Relaxed structures from a DFT study of these cases:
- bulk tetragonal (P4mm) BaTiO3; stress-free
- bulk CsCl-type CoAl; stress-free
- a shorted capacitor of tetragonal (P4mm) BaTiO3 (001) between Co-ended CoAl(001) electrodes; 16 cation planes thick, ending in TiO2 below and BaO above, CsCl-type CoAl strained to fit the film, abrupt single-domain model

They can include metastable forms, forms that only their symmetry keeps from distorting, and reference structures, such as a clean host or a free molecule. Many lattices were held, and may come from another functional. Learned potentials proposed many of the starting structures, and made any amorphous part.

A periodic stack of film and electrode (6 Al, 8 Ba, 8 Co, 24 O and 8 Ti atoms), relaxed in r2SCAN+rVV10 with its third lattice vector free:
54
Lattice="3.9652 0 0 0 3.9652 0 0 1.9826 42.5664" pbc="T T T"
Ba 0 0 0.003
O 0 1.983 1.98
O 1.983 3.965 1.98
Ti 1.983 1.983 2.084
O 1.983 1.983 3.959
Ba 0 3.965 4.043
O 0 1.983 6.021
O 1.983 3.965 6.022
Ti 1.983 1.983 6.124
O 1.983 1.983 7.998
Ba 0 3.965 8.082
O 0 1.983 10.06
O 1.983 3.965 10.06
Ti 1.983 1.983 10.164
O 1.983 1.983 12.037
Ba 0 3.965 12.12
O 0 1.983 14.095
O 1.983 3.965 14.096
Ti 1.983 1.983 14.198
O 1.983 1.983 16.071
Ba 0 3.965 16.153
O 0 1.983 18.126
O 1.983 3.965 18.127
Ti 1.983 1.983 18.229
O 1.983 1.983 20.1
Ba 0 3.965 20.18
O 0 1.983 22.155
O 1.983 3.965 22.155
Ti 1.983 1.983 22.258
O 1.983 1.983 24.129
Ba 0 3.965 24.194
O 0 1.983 26.185
O 1.983 3.965 26.185
Ti 1.983 1.983 26.303
Ba 0 3.965 28.107
O 1.983 1.983 28.183
Co 1.983 1.983 30.251
Co 0 3.965 30.49
Al 0 1.983 31.658
Al 1.983 3.965 31.658
Co 1.983 1.983 33.1
Co 0 3.965 33.111
Al 0 1.983 34.508
Al 1.983 3.965 34.507
Co 1.983 1.983 35.91
Co 0 3.965 35.91
Al 0 1.983 37.358
Al 1.983 3.965 37.352
Co 1.983 1.983 38.668
Co 0 3.965 38.668
O 1.983 1.983 40.536
O 0 3.965 40.536
Ti 1.983 3.965 40.615
O 1.983 3.965 42.497

A periodic stack of film and electrode (6 Al, 8 Ba, 8 Co, 24 O and 8 Ti atoms), relaxed in r2SCAN+rVV10 with its third lattice vector free:
54
Lattice="3.9652 0 0 0 3.9652 0 0 1.9826 42.5443" pbc="T T T"
Ba 0 3.965 0.121
O 0 1.983 1.956
Ti 1.983 1.983 2.025
O 1.983 3.965 1.956
O 1.983 1.983 3.91
Ba 0 3.965 4.029
O 0 1.983 5.979
O 1.983 3.965 5.98
Ti 1.983 1.983 6.086
O 1.983 1.983 7.951
Ba 0 3.965 8.047
O 0 1.983 10.015
O 1.983 3.965 10.015
Ti 1.983 1.983 10.127
O 1.983 1.983 11.99
Ba 0 3.965 12.084
O 0 1.983 14.056
O 1.983 3.965 14.056
Ti 1.983 1.983 14.169
O 1.983 1.983 16.033
Ba 0 3.965 16.126
O 0 1.983 18.098
O 1.983 3.965 18.098
Ti 1.983 1.983 18.212
O 1.983 1.983 20.075
Ba 0 3.965 20.168
O 0 1.983 22.139
O 1.983 3.965 22.139
Ti 1.983 1.983 22.252
O 1.983 1.983 24.117
Ba 0 3.965 24.21
O 0 1.983 26.177
O 1.983 3.965 26.178
Ti 1.983 1.983 26.284
O 1.983 1.983 28.161
Ba 0 3.965 28.254
O 0 1.983 30.157
O 1.983 3.965 30.156
Ti 1.983 1.983 30.252
Co 0 1.983 32.032
Co 1.983 3.965 32.031
Al 1.983 1.983 33.348
Al 0 3.965 33.333
Co 0 1.983 34.783
Co 1.983 3.965 34.781
Al 1.983 1.983 36.185
Al 0 3.965 36.183
Co 0 1.983 37.585
Co 1.983 3.965 37.589
Al 1.983 1.983 39.036
Al 0 3.965 39.036
Co 0 1.983 40.211
Co 1.983 3.965 40.487
O 1.983 3.965 42.41
